Relaxed surfaces of ZrIrAl (Amm2)

Miller indices refer to the conventional cell with roughly a = 8.3 Å, b = 5.4 Å, c = 9.2 Å. A slab's termination, or an adsorbate's site, needn't be the most stable one. Unless it was free, the lattice is the bulk crystal's, which may come from another functional.

A (011) slab (8 Al, 8 Ir and 8 Zr atoms), relaxed in r2SCAN with the first 12 atoms held:
24
Lattice="5.3223 0 0 0 8.2198 0 0 0 23.4666" pbc="T T F"
Ir 1.433 0 6.315
Ir 4.285 0 6.484
Zr 2.67 2.3 7.049
Al 0.036 4.11 7.025
Zr 2.67 5.92 7.049
Ir 2.689 0 8.551
Zr 5.318 1.457 8.588
Zr 5.318 6.762 8.588
Al 1.316 4.11 9.321
Ir 4.055 4.11 9.324
Al 2.751 2.017 10.084
Al 2.751 6.203 10.084
Ir 1.363 0 10.937
Ir 4.048 0 10.956
Zr 0.053 2.421 11.617
Al 2.749 4.11 11.649
Zr 0.053 5.798 11.617
Zr 2.737 1.492 13.088
Zr 2.737 6.728 13.088
Ir 0.048 0 13.323
Ir 1.322 4.11 13.749
Al 3.954 4.11 13.927
Al 0.209 2.051 14.529
Al 0.209 6.168 14.529

A (011) slab (8 Al, 8 Ir and 8 Zr atoms), relaxed in r2SCAN with the first 12 atoms held:
24
Lattice="5.3223 0 0 0 8.2198 0 0 0 23.4666" pbc="T T F"
Al 0.208 2.04 6.419
Al 0.208 6.18 6.419
Al 3.942 4.11 7.004
Ir 1.302 4.11 7.175
Ir 0.045 0 7.664
Zr 2.732 1.479 7.886
Zr 2.732 6.741 7.886
Zr 0.043 2.388 9.303
Al 2.709 4.11 9.257
Zr 0.043 5.832 9.303
Ir 1.383 0 10.084
Ir 4.055 0 10.073
Al 2.761 2.044 10.903
Al 2.761 6.176 10.903
Ir 4.103 4.11 11.642
Al 1.36 4.11 11.774
Ir 2.675 0 12.359
Zr 0.023 1.496 12.409
Zr 0.023 6.723 12.409
Zr 2.684 2.276 13.937
Zr 2.684 5.944 13.937
Al 5.321 4.11 14.001
Ir 4.246 0 14.474
Ir 1.389 0 14.606

A (011) slab with H added as an adsorbate (16 Al, 1 H, 16 Ir and 16 Zr atoms), relaxed in r2SCAN with the first 24 atoms held:
49
Lattice="5.3223 8.2198 0 -5.3223 8.2198 0 0 0 23.4666" pbc="T T F"
Al 0.208 2.04 6.419
Al 0.208 6.18 6.419
Al 0.208 10.26 6.419
Al 0.208 14.4 6.419
Al -1.38 4.11 7.004
Al -1.38 12.33 7.004
Ir 1.302 4.11 7.175
Ir 1.302 12.33 7.175
Ir -5.278 8.22 7.664
Ir 0.045 8.22 7.664
Zr -2.59 6.741 7.886
Zr 2.732 6.741 7.886
Zr -2.59 9.699 7.886
Zr 2.732 9.699 7.886
Zr 0.043 2.388 9.303
Al -2.614 4.11 9.257
Zr 0.043 5.832 9.303
Zr 0.043 10.608 9.303
Al -2.614 12.33 9.257
Zr 0.043 14.051 9.303
Ir -3.939 8.22 10.084
Ir -1.267 8.22 10.073
Ir 1.383 8.22 10.084
Ir 4.055 8.22 10.073
Al -2.562 6.174 10.906
Al 2.768 6.184 10.913
Al -2.554 10.255 10.913
Al 2.761 10.266 10.906
Ir -1.216 4.11 11.632
Ir -1.22 12.33 11.629
Al 1.364 4.11 11.756
Al 1.358 12.33 11.778
Zr -0.01 1.493 12.402
Zr -0.01 6.727 12.402
Ir -2.654 8.213 12.362
Ir 2.669 8.226 12.362
Zr 0.041 9.721 12.429
Zr 0.041 14.939 12.429
Zr 2.665 5.98 13.938
Zr -2.658 10.459 13.938
Al -0.034 4.11 13.976
Zr -2.622 5.881 13.972
Zr 2.7 10.559 13.972
Al -0.033 12.33 13.981
Ir -1.091 8.216 14.478
Ir 4.232 8.224 14.478
Ir -3.947 8.167 14.601
Ir 1.376 8.273 14.601
H -1.766 4.11 14.866

A (011) slab with H added as an adsorbate (16 Al, 1 H, 16 Ir and 16 Zr atoms), relaxed in r2SCAN with the first 24 atoms held:
49
Lattice="5.3223 8.2198 0 -5.3223 8.2198 0 0 0 23.4666" pbc="T T F"
Al 0.208 2.04 6.419
Al 0.208 6.18 6.419
Al 0.208 10.26 6.419
Al 0.208 14.4 6.419
Al -1.38 4.11 7.004
Al -1.38 12.33 7.004
Ir 1.302 4.11 7.175
Ir 1.302 12.33 7.175
Ir -5.278 8.22 7.664
Ir 0.045 8.22 7.664
Zr -2.59 6.741 7.886
Zr 2.732 6.741 7.886
Zr -2.59 9.699 7.886
Zr 2.732 9.699 7.886
Zr 0.043 2.388 9.303
Al -2.614 4.11 9.257
Zr 0.043 5.832 9.303
Zr 0.043 10.608 9.303
Al -2.614 12.33 9.257
Zr 0.043 14.051 9.303
Ir -3.939 8.22 10.084
Ir -1.267 8.22 10.073
Ir 1.383 8.22 10.084
Ir 4.055 8.22 10.073
Al -2.56 6.175 10.904
Al 2.763 6.179 10.906
Al -2.56 10.265 10.904
Al 2.763 10.26 10.906
Ir -1.226 4.108 11.634
Ir -1.226 12.332 11.634
Al 1.356 4.108 11.775
Al 1.356 12.332 11.775
Zr 0.024 1.48 12.44
Zr 0.026 6.731 12.409
Ir -2.64 8.22 12.358
Ir 2.697 8.22 12.37
Zr 0.026 9.708 12.409
Zr 0.024 14.96 12.44
Zr -2.629 5.975 13.946
Zr 2.675 5.956 13.938
Zr -2.629 10.464 13.946
Zr 2.675 10.484 13.938
Al -0.033 4.12 13.979
Al -0.033 12.32 13.979
Ir -1.102 8.22 14.485
Ir -3.972 8.22 14.62
Ir 1.349 8.22 14.593
Ir 4.178 8.22 14.558
H -5.241 8.22 15.885

A (011) slab with H added as an adsorbate (16 Al, 1 H, 16 Ir and 16 Zr atoms), relaxed in r2SCAN with the first 24 atoms held:
49
Lattice="5.3223 8.2198 0 -5.3223 8.2198 0 0 0 23.4666" pbc="T T F"
Ir -3.889 8.22 6.315
Ir 1.433 8.22 6.315
Ir -1.037 8.22 6.484
Ir 4.285 8.22 6.484
Al 0.036 4.11 7.025
Zr -2.653 5.92 7.049
Zr 2.67 5.92 7.049
Zr -2.653 10.52 7.049
Zr 2.67 10.52 7.049
Al 0.036 12.33 7.025
Zr -0.004 1.457 8.588
Zr -0.004 6.762 8.588
Ir -2.633 8.22 8.551
Ir 2.689 8.22 8.551
Zr -0.004 9.677 8.588
Zr -0.004 14.982 8.588
Ir -1.267 4.11 9.324
Al 1.316 4.11 9.321
Ir -1.267 12.33 9.324
Al 1.316 12.33 9.321
Al -2.571 6.203 10.084
Al 2.751 6.203 10.084
Al -2.571 10.237 10.084
Al 2.751 10.237 10.084
Ir -3.953 8.216 10.939
Ir -1.27 8.22 10.948
Ir 1.369 8.223 10.939
Ir 4.052 8.219 10.948
Zr 0.052 2.421 11.583
Zr 0.052 5.799 11.583
Zr 0.046 10.636 11.626
Zr 0.046 14.023 11.626
Al -2.576 4.11 11.666
Al -2.634 12.33 11.694
Zr -2.553 6.716 13.083
Zr 2.737 6.756 13.072
Zr -2.585 9.683 13.072
Zr 2.769 9.724 13.083
Ir -5.28 8.224 13.32
Ir 0.042 8.216 13.32
Ir 1.32 12.33 13.777
Al -1.342 4.11 13.911
Al -1.316 12.33 13.905
Ir 1.426 4.11 13.971
Al 0.22 2.054 14.507
Al 0.22 6.166 14.507
Al 0.257 10.248 14.539
Al 0.257 14.411 14.539
H 1.745 4.11 15.549

A (011) slab (16 Al, 16 Ir and 16 Zr atoms), relaxed in r2SCAN with the first 24 atoms held:
48
Lattice="5.3223 8.2198 0 -5.3223 8.2198 0 0 0 23.4666" pbc="T T F"
Al 0.208 2.04 6.419
Al 0.208 6.18 6.419
Al 0.208 10.26 6.419
Al 0.208 14.4 6.419
Al -1.38 4.11 7.004
Al -1.38 12.33 7.004
Ir 1.302 4.11 7.175
Ir 1.302 12.33 7.175
Ir -5.278 8.22 7.664
Ir 0.045 8.22 7.664
Zr -2.59 6.741 7.886
Zr 2.732 6.741 7.886
Zr -2.59 9.699 7.886
Zr 2.732 9.699 7.886
Zr 0.043 2.388 9.303
Al -2.614 4.11 9.257
Zr 0.043 5.832 9.303
Zr 0.043 10.608 9.303
Al -2.614 12.33 9.257
Zr 0.043 14.051 9.303
Ir -3.939 8.22 10.084
Ir -1.267 8.22 10.073
Ir 1.383 8.22 10.084
Ir 4.055 8.22 10.073
Al -2.558 6.176 10.903
Al 2.767 6.177 10.903
Al -2.555 10.263 10.903
Al 2.764 10.264 10.903
Ir -1.214 4.11 11.644
Ir -1.221 12.33 11.654
Al 1.367 4.11 11.78
Al 1.365 12.33 11.777
Zr 0.025 1.495 12.403
Zr 0.025 6.724 12.403
Ir -2.65 8.221 12.361
Ir 2.672 8.219 12.361
Zr 0.029 9.717 12.41
Zr 0.029 14.942 12.41
Zr -2.631 5.942 13.939
Zr 2.688 5.947 13.937
Zr -2.635 10.492 13.937
Zr 2.692 10.497 13.939
Al 0.009 4.11 14.002
Al 0.008 12.33 14.002
Ir -1.056 8.221 14.463
Ir 4.266 8.219 14.463
Ir -3.913 8.209 14.619
Ir 1.409 8.231 14.619
